Relaxed point defects in MoO2 (P42/mnm)

Each is one defect in a periodic cell, named by the atoms that it adds and removes. Nearby atoms may have rearranged, and its site needn't be the most stable one. Unless it was free, the lattice is the bulk crystal's, which may come from another functional.

One Mo vacancy (Mo23O48, net moment 42 μB), relaxed in r2SCAN+U:
71
Lattice="9.3091 0 0 0 9.3091 0 0 0 9.604" pbc="T T T"
Mo 4.655 0 0
O 6.093 1.43 0
O 1.489 1.489 0
O 3.243 3.243 0
O 7.879 3.216 0
Mo 0 4.655 0
Mo 4.655 4.655 0
O 1.43 6.093 0
O 6.066 6.066 0
O 7.82 7.82 0
O 3.216 7.879 0
O 3.731 0.913 1.609
Mo 2.303 2.303 1.557
Mo 7.008 2.301 1.593
O 0.913 3.731 1.609
O 5.593 3.716 1.619
O 3.716 5.593 1.619
O 8.396 5.578 1.609
Mo 2.301 7.008 1.593
Mo 7.006 7.006 1.557
O 5.578 8.396 1.609
O 8.284 1.025 1.89
O 1.025 8.284 1.89
Mo 0 0 3.174
Mo 4.655 0 3.204
O 1.414 1.414 3.192
O 6.014 1.448 3.204
O 3.241 3.241 3.201
O 7.861 3.295 3.204
Mo 0 4.655 3.204
Mo 4.655 4.655 3.2
O 1.448 6.014 3.204
O 6.068 6.068 3.201
O 3.295 7.861 3.204
O 7.895 7.895 3.192
O 3.729 0.899 4.802
O 8.401 0.908 4.802
Mo 2.328 2.328 4.802
Mo 6.966 2.343 4.802
O 0.899 3.729 4.802
O 5.558 3.751 4.802
O 3.751 5.558 4.802
O 8.41 5.58 4.802
Mo 2.343 6.966 4.802
Mo 6.981 6.981 4.802
O 0.908 8.401 4.802
O 5.58 8.41 4.802
Mo 0 0 6.43
Mo 4.655 0 6.4
O 1.414 1.414 6.412
O 6.014 1.448 6.4
O 3.241 3.241 6.403
O 7.861 3.295 6.4
Mo 0 4.655 6.4
Mo 4.655 4.655 6.404
O 1.448 6.014 6.4
O 6.068 6.068 6.403
O 3.295 7.861 6.4
O 7.895 7.895 6.412
O 8.284 1.025 7.714
O 1.025 8.284 7.714
O 3.731 0.913 7.995
Mo 2.303 2.303 8.047
Mo 7.008 2.301 8.011
O 0.913 3.731 7.995
O 5.593 3.716 7.985
O 3.716 5.593 7.985
O 8.396 5.578 7.995
Mo 2.301 7.008 8.011
Mo 7.006 7.006 8.047
O 5.578 8.396 7.995
